Relaxed point defects in PtSiS (P213)

Each is one defect in a periodic cell, named by the atoms that it adds and removes. Nearby atoms may have rearranged, and its site needn't be the most stable one. Unless it was free, the lattice is the bulk crystal's, which may come from another functional.

One interstitial Pt atom (Pt17S16Si16, charge -1, atomic moments summing to 0.7 μB), loosely relaxed in r2SCAN+rVV10:
49
Lattice="5.7921 -5.7921 -5.7921 5.7921 5.7921 -5.7921 5.7921 -5.7921 5.7921" pbc="T T T"
Si 12.192 -0.616 -9.335
Si 9.361 -2.212 -8.188
S 10.861 0.654 -8.045
S 12.258 -2.218 -6.469
Si 8.073 0.617 -6.454
Pt 8.837 -2.884 -6.04
Pt 14.53 -2.952 -5.879
Pt 8.74 2.827 -5.88
Pt 11.623 -5.711 -5.768
Pt 5.857 0.059 -5.775
Si 10.946 -3.493 -5.222
S 9.348 -0.673 -5.177
Si 5.215 2.264 -5.194
Pt 7.26 -4.311 -4.515
Si 12.193 -6.408 -3.56
S 13.792 -3.535 -3.594
S 8.038 2.201 -3.584
Si 6.392 -0.625 -3.546
Pt 11.55 -2.825 -2.997
Pt 5.765 2.964 -3.006
Pt 14.407 -5.818 -2.905
Pt 5.608 -2.777 -2.917
Pt 8.624 -0.047 -2.883
Pt 8.69 -5.99 -2.777
S 7.993 -3.613 -2.62
Si 9.323 -8.148 -2.3
S 10.936 -5.123 -2.277
Si 3.44 -2.241 -2.3
S 5.134 0.687 -2.296
Si 9.454 -2.142 -2.173
S 12.243 -7.969 -0.734
S 12.267 -2.26 -0.695
Si 2.371 0.624 -0.711
Si 8.034 0.644 -0.667
Si 8.081 -5.128 -0.631
S 6.426 -2.164 -0.609
Pt 11.517 -0.045 -0.106
Pt 5.85 -5.716 0.008
Pt 8.822 -2.912 0.032
Si 10.955 -9.261 0.565
S 9.349 -6.458 0.618
Si 5.17 -3.505 0.588
S 3.584 -0.705 0.577
S 9.307 -0.617 0.612
Si 6.421 -6.403 2.204
S 8.034 -3.535 2.22
Pt 5.742 -2.848 2.804
Pt 8.627 -5.836 2.883
S 5.127 -5.127 3.459

One interstitial Si atom (Pt16S16Si17, charge +2), loosely relaxed in r2SCAN+rVV10:
49
Lattice="5.7921 -5.7921 -5.7921 5.7921 5.7921 -5.7921 5.7921 -5.7921 5.7921" pbc="T T T"
Si 12.197 -0.699 -9.231
Si 9.344 -2.224 -8.174
S 10.871 0.649 -8.059
S 12.235 -2.236 -6.466
Si 8.07 0.618 -6.471
S 6.471 3.607 -6.452
Pt 8.764 -2.934 -5.992
Pt 14.467 -2.948 -5.899
Pt 8.738 2.836 -5.884
Pt 11.618 -5.724 -5.77
Pt 5.853 0.065 -5.784
Pt 5.933 -5.656 -5.708
S 15.177 -6.398 -5.172
Si 10.928 -3.514 -5.197
S 9.335 -0.704 -5.19
Si 5.202 2.28 -5.199
Si 7.347 -4.092 -4.618
Si 12.193 -6.42 -3.56
S 13.777 -3.551 -3.598
Si 6.423 -0.609 -3.566
Si 12.202 -0.626 -3.571
S 8.036 2.182 -3.606
Pt 11.526 -2.836 -2.982
Pt 5.752 2.919 -2.991
Pt 14.41 -5.82 -2.918
Pt 5.678 -2.812 -2.948
Pt 8.645 -0.062 -2.88
Pt 8.656 -5.946 -2.806
S 7.883 -3.71 -2.606
Si 9.308 -8.149 -2.327
S 10.913 -5.138 -2.274
Si 3.436 -2.265 -2.324
S 5.144 0.668 -2.306
Si 9.424 -2.165 -2.204
Si 2.456 0.588 -0.802
S 12.215 -7.992 -0.735
Si 8.04 0.623 -0.667
Si 8.056 -5.145 -0.582
S 6.401 -2.166 -0.624
Pt 5.831 -5.736 0.021
Pt 8.804 -2.902 0
Si 10.839 -9.169 0.569
S 9.362 -6.463 0.602
Si 5.157 -3.526 0.599
S 3.57 -0.681 0.588
S 8.036 -3.535 2.201
Pt 8.645 -5.858 2.829
Pt 5.741 -2.857 2.809
S 5.16 -5.135 3.537

One interstitial Si atom (Pt16S16Si17, charge +4), relaxed in r2SCAN+rVV10:
49
Lattice="5.7921 -5.7921 -5.7921 5.7921 5.7921 -5.7921 5.7921 -5.7921 5.7921" pbc="T T T"
Si 12.145 -0.627 -9.349
Si 9.266 -2.324 -8.068
S 10.88 0.662 -8.048
S 12.227 -2.108 -6.573
Si 8.026 0.58 -6.413
Pt 8.57 -2.958 -5.869
Pt 8.688 2.822 -5.865
Pt 5.792 -5.752 -5.769
Pt 11.651 -5.74 -5.719
Pt 5.794 0.043 -5.743
Si 5.171 -3.539 -5.168
S 9.316 -0.701 -5.167
Si 12.313 -3.597 -5.101
Si 10.062 -4.144 -4.568
S 7.972 2.219 -3.591
Si 12.218 -6.514 -3.489
S 13.847 -3.647 -3.47
S 7.925 -3.521 -3.494
Si 6.357 -0.62 -3.523
Si 12.159 -0.601 -3.548
Pt 5.701 2.93 -2.974
Pt 8.6 -5.818 -2.898
Pt 11.488 -2.87 -2.919
Pt 5.666 -2.836 -2.938
Pt 8.607 -0.063 -2.903
Pt 14.412 -5.895 -2.839
Si 9.268 -8.06 -2.365
S 10.9 -5.18 -2.273
S 10.876 0.653 -2.268
Si 3.501 -2.193 -2.238
Si 9.238 -2.23 -2.231
S 5.095 0.676 -2.25
S 12.175 -8.009 -0.681
S 12.18 -2.234 -0.671
Si 2.155 0.637 -0.714
Si 8.175 0.586 -0.703
Si 8.022 -5.154 -0.643
S 6.397 -2.21 -0.647
Pt 8.761 -8.714 -0.113
Pt 8.695 -2.95 -0.052
Pt 5.798 -5.731 0.028
S 9.325 -6.461 0.604
Si 5.111 -3.536 0.618
Si 10.909 -3.542 0.608
S 3.501 -0.649 0.569
S 9.323 -0.693 0.655
S 7.974 -3.579 2.216
Pt 5.688 -2.881 2.832
Pt 8.59 -5.836 2.907

One interstitial Si atom (Pt16S16Si17, charge -2), loosely relaxed in r2SCAN+rVV10:
49
Lattice="5.7921 -5.7921 -5.7921 5.7921 5.7921 -5.7921 5.7921 -5.7921 5.7921" pbc="T T T"
Pt 11.538 -2.83 -8.738
Si 9.304 -2.286 -8.121
S 10.901 0.647 -8.037
S 12.255 -2.255 -6.419
Si 8.059 0.562 -6.406
S 6.455 3.564 -6.365
Pt 9.014 -3.007 -5.919
Pt 14.53 -3.005 -5.823
Pt 8.684 2.788 -5.79
Pt 11.673 -5.767 -5.724
Pt 5.878 -5.715 -5.732
Pt 5.826 0.046 -5.732
Si 5.193 -3.501 -5.177
S 9.4 -0.706 -5.164
S 15.166 -6.454 -5.128
Si 11.094 -3.574 -5.067
Si 5.18 2.256 -5.124
S 7.168 -2.826 -4.255
Si 8.872 -3.784 -3.575
Si 12.213 -6.459 -3.526
Si 6.444 -6.379 -3.5
S 13.818 -3.581 -3.517
Si 6.422 -0.679 -3.51
S 8.012 2.164 -3.502
Pt 14.43 -5.872 -2.854
Pt 11.637 -2.801 -2.86
Pt 8.672 -5.935 -2.824
Pt 5.448 -2.775 -2.791
Pt 8.642 -0.062 -2.803
Si 9.288 -8.154 -2.233
S 10.966 -5.158 -2.216
Si 3.336 -2.249 -2.182
S 5.137 0.673 -2.248
Si 9.426 -2.189 -2.129
S 12.031 -7.958 -0.862
Si 8.071 -5.166 -0.65
S 6.438 -2.258 -0.635
Si 2.33 0.636 -0.636
Si 8.084 0.6 -0.603
Pt 5.852 -5.748 0.034
Pt 8.768 -2.965 -0.001
Si 5.143 -3.551 0.592
S 3.561 -0.732 0.639
S 9.324 -6.461 0.652
S 8.029 -3.582 2.221
Si 6.413 -6.402 2.265
Pt 5.666 -2.872 2.777
Pt 8.603 -5.842 2.945
S 5.141 -5.116 3.53

One interstitial Si atom (Pt16S16Si17, charge +3, atomic moments summing to 0.7 μB), loosely relaxed in r2SCAN+rVV10:
49
Lattice="5.7921 -5.7921 -5.7921 5.7921 5.7921 -5.7921 5.7921 -5.7921 5.7921" pbc="T T T"
Si 12.151 -0.63 -9.345
Si 9.263 -2.32 -8.079
S 10.879 0.656 -8.051
S 12.236 -2.104 -6.578
Si 8.021 0.587 -6.417
Pt 8.576 -2.942 -5.892
Pt 8.679 2.824 -5.869
Pt 5.8 -5.751 -5.765
Pt 11.676 -5.751 -5.733
Pt 5.8 0.038 -5.746
Si 5.174 -3.535 -5.164
S 9.308 -0.704 -5.177
Si 12.295 -3.593 -5.101
Si 10.05 -4.12 -4.588
S 7.973 2.215 -3.587
Si 12.201 -6.495 -3.483
S 13.848 -3.633 -3.472
S 7.916 -3.533 -3.509
Si 6.362 -0.621 -3.53
Si 12.164 -0.594 -3.543
Pt 5.698 2.93 -2.974
Pt 8.586 -5.849 -2.87
Pt 5.668 -2.83 -2.932
Pt 11.51 -2.846 -2.913
Pt 8.609 -0.068 -2.904
Pt 14.408 -5.894 -2.844
Si 9.265 -8.065 -2.354
S 10.883 0.657 -2.267
S 10.892 -5.163 -2.244
Si 3.504 -2.188 -2.23
Si 9.241 -2.245 -2.246
S 5.098 0.674 -2.247
S 12.151 -8.004 -0.686
S 6.402 -2.221 -0.651
S 12.181 -2.232 -0.657
Si 2.18 0.629 -0.701
Si 8.172 0.58 -0.703
Si 8.019 -5.161 -0.642
Pt 8.759 -8.722 -0.107
Pt 8.697 -2.954 -0.058
Pt 5.793 -5.73 0.033
S 9.319 -6.46 0.607
Si 5.104 -3.532 0.614
Si 10.909 -3.547 0.609
S 3.514 -0.684 0.588
S 9.326 -0.694 0.648
S 7.974 -3.574 2.209
Pt 5.682 -2.876 2.829
Pt 8.593 -5.836 2.906

One interstitial Si atom (Pt16S16Si17, charge +1, atomic moments summing to 0.7 μB), loosely relaxed in r2SCAN+rVV10:
49
Lattice="5.7921 -5.7921 -5.7921 5.7921 5.7921 -5.7921 5.7921 -5.7921 5.7921" pbc="T T T"
Si 12.208 -0.689 -9.243
Si 9.355 -2.221 -8.173
S 10.878 0.663 -8.066
S 12.229 -2.236 -6.464
Si 8.075 0.616 -6.465
S 6.478 3.583 -6.458
Pt 8.767 -2.937 -6.003
Pt 14.471 -2.949 -5.898
Pt 8.734 2.829 -5.875
Pt 11.626 -5.726 -5.766
Pt 5.855 0.061 -5.786
Pt 5.917 -5.658 -5.719
S 15.185 -6.394 -5.172
Si 10.924 -3.517 -5.199
S 9.333 -0.703 -5.183
Si 5.206 2.275 -5.198
Si 7.283 -4.013 -4.615
Si 12.206 -6.425 -3.564
S 13.779 -3.54 -3.588
Si 6.406 -0.62 -3.566
Si 12.198 -0.628 -3.569
S 8.037 2.17 -3.59
Pt 5.617 -2.801 -2.995
Pt 11.529 -2.841 -2.983
Pt 5.758 2.923 -2.993
Pt 14.421 -5.819 -2.915
Pt 8.638 -0.077 -2.878
Pt 8.668 -5.966 -2.789
S 7.931 -3.742 -2.625
Si 9.31 -8.161 -2.327
S 10.929 -5.15 -2.276
Si 3.437 -2.247 -2.301
S 5.138 0.664 -2.304
Si 9.421 -2.185 -2.199
S 12.213 -7.988 -0.759
Si 2.436 0.6 -0.773
Si 8.044 0.621 -0.664
Si 8.054 -5.136 -0.586
S 6.435 -2.172 -0.614
Pt 5.831 -5.733 0.018
Pt 8.806 -2.903 0.011
Si 10.849 -9.169 0.555
S 9.351 -6.458 0.605
Si 5.166 -3.515 0.588
S 3.573 -0.677 0.592
S 8.041 -3.53 2.21
Pt 8.629 -5.849 2.845
Pt 5.743 -2.859 2.8
S 5.151 -5.14 3.532

One interstitial Si atom (Pt16S16Si17, charge -1, atomic moments summing to 0.7 μB), loosely relaxed in r2SCAN+rVV10:
49
Lattice="5.7921 -5.7921 -5.7921 5.7921 5.7921 -5.7921 5.7921 -5.7921 5.7921" pbc="T T T"
Pt 11.558 -2.839 -8.742
Pt 8.646 -0.077 -8.644
Si 9.347 -2.283 -8.142
S 10.904 0.636 -8.028
Si 13.865 -5.186 -6.393
S 12.255 -2.248 -6.43
Si 8.063 0.576 -6.408
S 6.454 3.556 -6.386
Pt 8.885 -2.97 -5.936
Pt 14.541 -2.999 -5.826
Pt 8.691 2.798 -5.801
Pt 11.655 -5.758 -5.727
Pt 5.868 -5.728 -5.732
Pt 5.838 0.033 -5.729
Si 5.193 -3.52 -5.164
S 9.39 -0.684 -5.16
Si 11.044 -3.55 -5.122
Si 5.184 2.246 -5.132
S 7.182 -2.812 -4.222
Si 12.219 -6.456 -3.53
Si 6.452 -6.385 -3.506
Si 8.861 -3.782 -3.521
S 13.802 -3.595 -3.534
Si 6.412 -0.669 -3.492
S 8.018 2.172 -3.513
Pt 11.613 -2.807 -2.891
Pt 8.682 -5.941 -2.831
Pt 5.451 -2.798 -2.77
Pt 8.636 -0.047 -2.803
Si 9.302 -8.161 -2.241
S 10.973 -5.174 -2.212
Si 3.326 -2.254 -2.2
S 5.126 0.676 -2.242
Si 9.426 -2.158 -2.115
S 12.12 -7.987 -0.84
Si 8.077 -5.175 -0.649
S 6.441 -2.249 -0.616
Si 2.304 0.62 -0.64
Pt 5.854 -5.75 0.034
Pt 8.768 -2.968 0.002
S 9.339 -6.47 0.649
Si 5.146 -3.549 0.604
S 3.561 -0.72 0.634
S 9.371 -0.664 0.664
S 8.035 -3.583 2.235
Si 6.412 -6.404 2.26
Pt 5.7 -2.875 2.793
Pt 8.607 -5.845 2.944
S 5.144 -5.12 3.535

One interstitial S atom (Pt16S17Si16, charge +2), loosely relaxed in r2SCAN+rVV10:
49
Lattice="5.7921 -5.7921 -5.7921 5.7921 5.7921 -5.7921 5.7921 -5.7921 5.7921" pbc="T T T"
Si 9.325 -2.29 -8.125
S 10.934 0.567 -8.092
Si 8.155 0.659 -6.55
S 12.275 -2.246 -6.497
Si 13.895 -5.135 -6.36
Pt 8.755 -2.959 -5.896
Pt 8.746 2.836 -5.872
Pt 5.861 -5.742 -5.782
Pt 11.637 -5.741 -5.707
Si 5.185 -3.535 -5.182
Si 10.964 -3.495 -5.21
S 9.427 -0.655 -5.239
S 6.881 -0.835 -4.298
Si 6.457 -6.441 -3.587
S 8.043 -3.593 -3.576
S 13.834 -3.573 -3.584
Si 12.22 -0.651 -3.595
S 8.043 2.227 -3.568
Si 12.234 -6.466 -3.519
Pt 11.566 -2.855 -3.005
Pt 5.777 2.938 -3.029
Pt 8.658 -5.856 -2.891
Pt 14.46 -5.872 -2.921
Pt 5.708 -2.965 -2.853
Pt 8.683 -0.057 -2.841
Si 9.318 -8.067 -2.3
S 10.919 -5.112 -2.341
Si 3.492 -2.294 -2.291
Si 9.359 -2.332 -2.309
Si 6.348 -0.735 -2.32
S 10.923 0.623 -2.285
S 4.964 0.818 -2.166
S 12.253 -8.091 -0.762
Si 8.101 -5.204 -0.666
S 12.276 -2.207 -0.715
Si 2.277 0.621 -0.663
S 6.512 -2.35 -0.545
Pt 11.678 -5.635 -0.2
Pt 8.771 -8.727 -0.074
Pt 8.778 -2.982 -0.086
Pt 5.869 -5.767 -0.011
Si 10.996 -3.479 0.539
S 9.398 -6.45 0.611
Si 5.115 -3.607 0.637
S 3.569 -0.675 0.614
S 9.381 -0.688 0.595
S 8.032 -3.59 2.203
Pt 5.728 -2.893 2.814
Pt 8.625 -5.863 2.902

One interstitial S atom (Pt16S17Si16, charge +4), loosely relaxed in r2SCAN+rVV10:
49
Lattice="5.7921 -5.7921 -5.7921 5.7921 5.7921 -5.7921 5.7921 -5.7921 5.7921" pbc="T T T"
Si 12.151 -0.628 -9.343
Si 9.263 -2.299 -8.104
S 10.858 0.65 -8.047
S 12.315 -2.053 -6.64
Si 8.019 0.594 -6.418
Pt 8.614 -2.942 -5.887
Pt 8.658 2.826 -5.882
Pt 5.787 -5.768 -5.765
Pt 11.563 -5.785 -5.698
Pt 5.812 0.023 -5.742
Si 12.469 -3.636 -5.273
S 9.304 -0.69 -5.161
Si 5.209 -3.56 -5.136
S 10.369 -3.895 -4.752
S 7.968 2.209 -3.59
S 7.905 -3.554 -3.497
S 13.749 -3.646 -3.463
Si 6.359 -0.626 -3.525
Si 12.157 -0.594 -3.521
Si 12.15 -6.494 -3.429
Pt 5.692 2.926 -2.984
Pt 8.575 -5.843 -2.872
Pt 5.674 -2.835 -2.919
Pt 8.599 -0.08 -2.904
Pt 14.379 -5.887 -2.848
Pt 11.44 -2.832 -2.846
Si 9.273 -8.044 -2.396
Si 3.494 -2.201 -2.254
S 5.074 0.667 -2.253
S 10.87 0.651 -2.255
S 10.861 -5.183 -2.186
Si 9.174 -2.267 -2.217
S 12.241 -8.052 -0.659
S 12.139 -2.242 -0.686
Si 2.177 0.595 -0.679
Si 8.205 0.565 -0.721
Si 8.011 -5.157 -0.647
S 6.388 -2.181 -0.61
Pt 8.836 -8.685 -0.137
Pt 5.785 -5.73 0.049
Pt 8.666 -2.951 -0.027
S 9.33 -6.453 0.61
Si 10.879 -3.571 0.608
Si 5.08 -3.536 0.639
S 3.458 -0.732 0.599
S 9.308 -0.695 0.664
S 7.962 -3.582 2.234
Pt 8.587 -5.844 2.913
Pt 5.687 -2.89 2.852

One interstitial S atom (Pt16S17Si16, charge -2), loosely relaxed in r2SCAN+rVV10:
49
Lattice="5.7921 -5.7921 -5.7921 5.7921 5.7921 -5.7921 5.7921 -5.7921 5.7921" pbc="T T T"
Pt 8.635 -0.078 -8.634
Si 9.358 -2.283 -8.089
S 10.901 0.545 -8.01
Si 8.022 -5.102 -6.478
Si 8.033 0.659 -6.451
S 12.349 -2.221 -6.438
Si 13.908 -5.118 -6.341
Pt 8.93 -2.987 -5.854
Pt 8.714 2.859 -5.857
Pt 5.87 -5.723 -5.658
Pt 11.679 -5.717 -5.709
Si 11.082 -3.495 -5.173
S 15.15 -6.444 -5.136
Si 5.286 -3.413 -5.067
S 9.33 -0.624 -5.139
S 6.458 -1.402 -4.919
Si 6.438 -6.422 -3.507
Si 12.206 -6.447 -3.507
S 8.073 -3.585 -3.526
S 13.855 -3.549 -3.541
S 8.037 2.233 -3.51
Pt 11.577 -2.814 -2.976
Pt 5.774 2.968 -2.979
Pt 8.644 -5.839 -2.873
Si 6.458 -0.795 -2.941
Pt 8.642 -0.044 -2.751
Pt 5.678 -2.989 -2.674
S 10.891 -5.087 -2.401
Si 9.358 -8.044 -2.292
Si 9.343 -2.283 -2.271
S 10.898 0.638 -2.302
Si 3.501 -2.266 -2.243
S 5.101 0.695 -2.23
S 12.561 -8.89 -1.03
Si 8.057 -5.137 -0.654
S 12.253 -2.116 -0.672
S 6.462 -2.251 -0.476
Pt 11.583 -5.441 -0.232
Pt 8.761 -2.906 -0.062
Pt 8.849 -8.682 -0.04
Pt 5.84 -5.741 0.04
S 9.359 -6.362 0.582
Si 5.086 -3.554 0.581
Si 10.985 -3.394 0.579
S 3.565 -0.637 0.609
Si 6.425 -6.398 2.244
S 8.083 -3.577 2.178
Pt 5.717 -2.898 2.73
Pt 8.638 -5.844 2.917

One interstitial S atom (Pt16S17Si16, charge +3, atomic moments summing to 0.8 μB), loosely relaxed in r2SCAN+rVV10:
49
Lattice="5.7921 -5.7921 -5.7921 5.7921 5.7921 -5.7921 5.7921 -5.7921 5.7921" pbc="T T T"
Si 12.158 -0.632 -9.339
Si 9.264 -2.291 -8.092
S 10.861 0.641 -8.046
S 12.328 -2.065 -6.642
Si 8.008 0.615 -6.43
Pt 8.591 -2.904 -5.874
Pt 8.665 2.839 -5.876
Pt 5.799 -5.766 -5.758
Pt 5.806 0.024 -5.752
Si 12.378 -3.67 -5.297
S 9.285 -0.661 -5.166
Si 5.193 -3.562 -5.147
S 10.34 -3.773 -4.701
S 7.972 2.214 -3.583
Si 12.168 -6.487 -3.479
S 7.889 -3.555 -3.497
S 13.747 -3.626 -3.5
Si 6.355 -0.635 -3.532
Si 12.153 -0.584 -3.508
Pt 5.694 2.922 -2.98
Pt 14.383 -5.88 -2.852
Pt 8.58 -5.846 -2.868
Pt 5.667 -2.854 -2.929
Pt 8.597 -0.076 -2.9
Pt 11.419 -2.793 -2.823
Si 9.277 -8.048 -2.374
Si 3.487 -2.209 -2.252
S 10.871 -5.184 -2.209
Si 9.162 -2.263 -2.213
S 5.088 0.654 -2.248
S 10.87 0.662 -2.248
S 12.215 -8.044 -0.673
S 12.163 -2.237 -0.663
Si 8.184 0.544 -0.707
Si 2.199 0.607 -0.655
Si 8.012 -5.178 -0.639
S 6.394 -2.278 -0.641
Pt 8.816 -8.716 -0.125
Pt 8.671 -2.973 -0.029
Pt 5.878 -0.044 0.035
Pt 5.778 -5.744 0.058
S 9.327 -6.465 0.618
Si 10.889 -3.567 0.61
Si 5.082 -3.546 0.634
S 3.497 -0.702 0.608
S 9.324 -0.705 0.66
S 7.969 -3.58 2.24
Pt 5.689 -2.882 2.843
Pt 8.589 -5.84 2.926

One interstitial S atom (Pt16S17Si16, charge +1, atomic moments summing to 0.8 μB), loosely relaxed in r2SCAN+rVV10:
49
Lattice="5.7921 -5.7921 -5.7921 5.7921 5.7921 -5.7921 5.7921 -5.7921 5.7921" pbc="T T T"
Si 9.33 -2.294 -8.124
S 10.934 0.56 -8.086
S 12.275 -2.249 -6.496
Si 8.146 0.642 -6.533
Si 13.901 -5.143 -6.303
Pt 8.762 -2.961 -5.906
Pt 8.741 2.824 -5.863
Pt 5.87 -5.735 -5.778
Pt 11.642 -5.739 -5.707
Si 5.189 -3.525 -5.171
Si 10.967 -3.496 -5.211
S 9.422 -0.664 -5.22
S 6.848 -0.848 -4.429
Si 6.451 -6.446 -3.582
S 8.038 -3.574 -3.567
S 13.831 -3.569 -3.568
Si 12.23 -6.461 -3.53
S 8.042 2.201 -3.537
Pt 11.558 -2.838 -3.005
Pt 5.778 2.929 -3.022
Pt 8.65 -5.854 -2.9
Pt 14.459 -5.875 -2.908
Pt 5.705 -2.962 -2.833
Pt 8.681 -0.052 -2.681
S 10.901 -5.09 -2.395
Si 6.415 -0.734 -2.433
Si 9.318 -8.07 -2.299
Si 3.498 -2.293 -2.28
Si 9.351 -2.309 -2.278
S 5.001 0.786 -2.172
S 12.242 -8.099 -0.792
Si 8.088 -5.199 -0.673
S 12.269 -2.204 -0.706
Si 2.284 0.618 -0.667
S 6.494 -2.334 -0.55
Pt 11.628 -5.624 -0.28
Pt 8.772 -8.726 -0.06
Pt 8.771 -2.987 -0.075
Pt 5.864 -5.77 -0.014
Si 10.991 -3.489 0.537
S 9.384 -6.441 0.594
Si 5.116 -3.611 0.632
S 3.564 -0.681 0.607
S 9.392 -0.695 0.632
Si 6.433 -6.427 2.201
S 8.038 -3.591 2.206
Pt 5.736 -2.892 2.805
Pt 8.639 -5.869 2.9
S 5.182 -5.144 3.503

One interstitial S atom (Pt16S17Si16, charge -1, atomic moments summing to 0.7 μB), loosely relaxed in r2SCAN+rVV10:
49
Lattice="5.7921 -5.7921 -5.7921 5.7921 5.7921 -5.7921 5.7921 -5.7921 5.7921" pbc="T T T"
Si 12.231 -0.65 -9.32
Pt 8.656 -0.081 -8.65
Si 9.363 -2.287 -8.084
S 10.918 0.548 -8.031
Si 8.01 -5.102 -6.475
S 12.336 -2.221 -6.462
Si 8.077 0.647 -6.48
S 6.467 3.624 -6.468
Si 13.913 -5.125 -6.319
Pt 8.724 2.849 -5.854
Pt 8.899 -2.984 -5.845
Pt 5.859 -5.764 -5.691
Pt 11.677 -5.724 -5.705
Si 11.067 -3.49 -5.187
Si 5.244 -3.494 -5.103
S 9.331 -0.63 -5.134
S 6.447 -1.218 -4.775
Si 12.22 -6.447 -3.512
S 8.064 -3.573 -3.54
S 13.863 -3.551 -3.545
S 8.044 2.216 -3.518
Pt 11.583 -2.807 -2.994
Pt 5.782 2.943 -2.985
Pt 8.638 -5.84 -2.889
Si 6.482 -0.748 -2.796
Pt 5.722 -2.983 -2.732
Pt 8.667 -0.034 -2.713
S 10.881 -5.049 -2.457
Si 9.346 -8.045 -2.295
Si 9.353 -2.277 -2.269
S 10.931 0.637 -2.286
Si 3.515 -2.268 -2.248
S 5.075 0.716 -2.196
S 12.499 -8.767 -0.933
Si 8.049 -5.159 -0.664
S 6.47 -2.272 -0.514
Pt 11.597 -5.456 -0.341
Pt 8.754 -2.936 -0.064
Pt 8.832 -8.693 -0.043
Pt 5.834 -5.743 0.029
S 9.342 -6.38 0.573
Si 5.097 -3.564 0.603
Si 10.972 -3.421 0.582
S 3.561 -0.649 0.601
S 9.36 -0.679 0.657
Si 6.429 -6.394 2.231
S 8.067 -3.572 2.198
Pt 5.724 -2.891 2.762
Pt 8.638 -5.841 2.91

Pt in place of one Si atom (Pt17S16Si15, charge +2), loosely relaxed in r2SCAN+rVV10:
48
Lattice="5.7921 -5.7921 -5.7921 5.7921 5.7921 -5.7921 5.7921 -5.7921 5.7921" pbc="T T T"
Pt 11.561 -2.829 -8.704
Pt 8.64 -0.029 -8.639
Si 9.343 -2.235 -8.05
Si 8.086 -5.157 -6.392
Si 13.861 -5.113 -6.394
S 6.478 -2.213 -6.43
S 12.277 -2.207 -6.435
Si 8.071 0.633 -6.414
S 6.423 3.581 -6.407
Pt 8.773 -2.931 -5.829
Pt 5.869 -5.712 -5.715
Pt 11.657 -5.737 -5.736
Pt 5.856 0.072 -5.741
Si 5.196 -3.497 -5.156
Si 11.014 -3.53 -5.206
S 9.361 -6.447 -5.111
S 9.362 -0.639 -5.147
Si 5.198 2.266 -5.104
Si 6.431 -6.387 -3.495
Si 12.222 -6.406 -3.517
S 8.049 -3.523 -3.528
S 13.849 -3.514 -3.543
Si 6.374 -0.572 -3.534
S 8.02 2.257 -3.523
Pt 11.673 -2.858 -3.011
Pt 11.552 -8.63 -2.933
Pt 5.759 -2.811 -2.926
Pt 8.577 0.093 -2.875
Pt 8.657 -5.827 -2.81
Pt 2.878 -0.032 -2.824
Pt 9.332 -2.271 -2.255
Si 9.351 -8.041 -2.238
S 5.14 -5.099 -2.234
S 10.948 -5.125 -2.239
Si 3.529 -2.246 -2.226
S 10.937 0.64 -2.232
S 5.133 0.696 -2.223
Si 8.054 -5.208 -0.573
S 6.456 -2.225 -0.62
Pt 8.766 -8.713 -0.031
Pt 2.949 -2.948 -0.019
Pt 5.845 -5.729 0.065
Pt 8.721 -3.018 0.103
Si 5.176 -3.514 0.642
S 9.364 -0.638 0.622
S 9.375 -6.451 0.671
Si 6.47 -6.387 2.264
S 8.069 -3.555 2.284

Pt in place of one Si atom (Pt17S16Si15, charge -2, atomic moments summing to 1.6 μB), loosely relaxed in r2SCAN+rVV10:
48
Lattice="5.7921 -5.7921 -5.7921 5.7921 5.7921 -5.7921 5.7921 -5.7921 5.7921" pbc="T T T"
Pt 11.539 -2.807 -8.733
Pt 8.663 -0.057 -8.629
Si 9.318 -2.27 -8.028
Si 8.075 -5.148 -6.389
Si 13.851 -5.148 -6.421
S 6.472 -2.223 -6.416
S 12.266 -2.222 -6.432
Si 8.083 0.641 -6.411
S 6.463 3.556 -6.442
Pt 8.766 -2.943 -5.808
Pt 5.86 -5.726 -5.728
Pt 11.653 -5.728 -5.72
Pt 5.856 0.07 -5.729
Si 5.206 -3.511 -5.151
Si 5.169 2.281 -5.155
S 9.353 -6.434 -5.128
Si 11.012 -3.511 -5.139
S 9.333 -0.627 -5.116
S 13.963 -3.586 -3.552
S 8.019 2.362 -3.569
Si 6.424 -6.378 -3.504
Si 12.222 -6.414 -3.502
S 8.038 -3.528 -3.509
Si 12.216 -0.659 -3.5
Si 6.4 -0.579 -3.499
Pt 11.752 -2.923 -2.985
Pt 11.534 -8.632 -2.919
Pt 5.764 -2.818 -2.943
Pt 8.514 0.167 -2.868
Pt 8.638 -5.816 -2.821
Pt 2.841 -0.045 -2.81
Si 9.324 -8.022 -2.257
Si 3.56 -2.261 -2.256
Pt 9.405 -2.162 -2.308
S 5.144 -5.117 -2.224
S 10.953 -5.114 -2.247
S 5.114 0.695 -2.229
S 10.903 0.653 -2.242
Si 8.078 -5.158 -0.586
S 6.47 -2.249 -0.604
Pt 8.785 -8.738 -0.043
Pt 2.961 -2.923 -0.047
Pt 5.857 -5.73 0.081
Pt 8.737 -3.001 0.082
Si 5.178 -3.507 0.65
S 9.356 -0.667 0.632
S 9.364 -6.458 0.663
S 8.021 -3.56 2.329
